Relaxed crystal structures

NaMg7Fe4H24 (P-43m), relaxed in r2SCAN:
{"group": "P-43m", "cell": {"a": 6.426}, "sites": [["Na", "1a", 0, 0, 0], ["Mg", "1b", 0.5, 0.5, 0.5], ["Mg", "3c", 0, 0.5, 0.5], ["Mg", "3d", 0.5, 0, 0], ["Fe", "4e", 0.2571, 0.2571, 0.2571], ["H", "12i", 0.2568, 0.2568, 0.015], ["H", "12i", 0.2534, 0.2534, 0.497]]}

K5Fe8S10 (I4/m), relaxed in r2SCAN:
{"group": "I4/m", "cell": {"a": 8.462, "c": 13.353}, "sites": [["K", "2a", 0, 0, 0], ["K", "8h", 0.403, 0.1951, 0], ["Fe", "16i", 0.1987, 0.0899, 0.2463], ["S", "4e", 0.5, 0.5, 0.1397], ["S", "16i", 0.1122, 0.2977, 0.1484]]}

Tl5Fe8S10 (I4/m), relaxed in r2SCAN:
{"group": "I4/m", "cell": {"a": 8.438, "c": 13.625}, "sites": [["Tl", "2a", 0, 0, 0], ["Tl", "8h", 0.4021, 0.1965, 0], ["Fe", "16i", 0.1986, 0.0897, 0.2466], ["S", "4e", 0.5, 0.5, 0.141], ["S", "16i", 0.1124, 0.2979, 0.1513]]}

Tl5Fe8Te10 (I4/m), relaxed in r2SCAN:
{"group": "I4/m", "cell": {"a": 9.17, "c": 15.215}, "sites": [["Tl", "2a", 0, 0, 0], ["Tl", "8h", 0.3831, 0.1892, 0], ["Fe", "16i", 0.1794, 0.0861, 0.2489], ["Te", "4e", 0.5, 0.5, 0.1231], ["Te", "16i", 0.1112, 0.3042, 0.1457]]}

K5Fe8Te10 (I4/m), relaxed in r2SCAN:
{"group": "I4/m", "cell": {"a": 9.284, "c": 15.191}, "sites": [["K", "2a", 0, 0, 0], ["K", "8h", 0.394, 0.1855, 0], ["Fe", "16i", 0.1794, 0.0854, 0.2486], ["Te", "4e", 0.5, 0.5, 0.1246], ["Te", "16i", 0.111, 0.3032, 0.147]]}

CsFe4Te4 (Cmmm), relaxed in r2SCAN:
{"group": "Cmmm", "cell": {"a": 5.635, "b": 17.725, "c": 5.735}, "sites": [["Cs", "2a", 0, 0, 0], ["Fe", "8m", 0.25, 0.25, 0.2189], ["Te", "4i", 0, 0.3562, 0], ["Te", "4j", 0, 0.1603, 0.5]]}

CuZnFe2S4 (I-42m), relaxed in r2SCAN:
{"group": "I-42m", "cell": {"a": 5.279, "c": 10.701}, "sites": [["Cu", "2a", 0, 0, 0], ["Zn", "2b", 0, 0, 0.5], ["Fe", "4d", 0, 0.5, 0.25], ["S", "8i", 0.2465, 0.2465, 0.1264]]}

CsFe4Se4 (Amm2), relaxed in r2SCAN:
{"group": "Amm2", "cell": {"a": 5.405, "b": 5.481, "c": 16.357}, "sites": [["Cs", "2a", 0, 0, 0], ["Fe", "8f", 0.2447, 0.2255, 0.2497], ["Se", "2a", 0, 0, 0.3546], ["Se", "2a", 0, 0, 0.6611], ["Se", "2b", 0.5, 0, 0.1473], ["Se", "2b", 0.5, 0, 0.836]]}

CsFe4Te4 (Pmmm), relaxed in r2SCAN:
{"group": "Pmmm", "cell": {"a": 5.664, "b": 5.72, "c": 17.698}, "sites": [["Cs", "1a", 0, 0, 0], ["Cs", "1d", 0.5, 0, 0.5], ["Fe", "8A", 0.2388, 0.2194, 0.2492], ["Te", "2q", 0, 0, 0.3576], ["Te", "2t", 0.5, 0.5, 0.3368], ["Te", "2s", 0.5, 0, 0.1454], ["Te", "2r", 0, 0.5, 0.1572]]}

CsFe4Te4 (Imm2), relaxed in r2SCAN:
{"group": "Imm2", "cell": {"a": 5.628, "b": 5.756, "c": 35.436}, "sites": [["Cs", "2a", 0, 0, 0], ["Cs", "2b", 0, 0.5, 0.2499], ["Fe", "8e", 0.2401, 0.2186, 0.8754], ["Fe", "8e", 0.2411, 0.2179, 0.1248], ["Te", "2a", 0, 0, 0.1789], ["Te", "2a", 0, 0, 0.3316], ["Te", "2a", 0, 0, 0.6685], ["Te", "2a", 0, 0, 0.8213], ["Te", "2b", 0, 0.5, 0.0792], ["Te", "2b", 0, 0.5, 0.4274], ["Te", "2b", 0, 0.5, 0.5725], ["Te", "2b", 0, 0.5, 0.9211]]}

CsFe4Te4 (C2/m), relaxed in r2SCAN:
{"group": "C2/m", "cell": {"a": 29.886, "b": 4.088, "c": 4.137, "beta": 95.68}, "sites": [["Cs", "2a", 0, 0, 0], ["Fe", "4i", 0.1428, 0, 0.6705], ["Fe", "4i", 0.3595, 0, 0.8983], ["Te", "4i", 0.197, 0, 0.211], ["Te", "4i", 0.4157, 0, 0.4402]]}
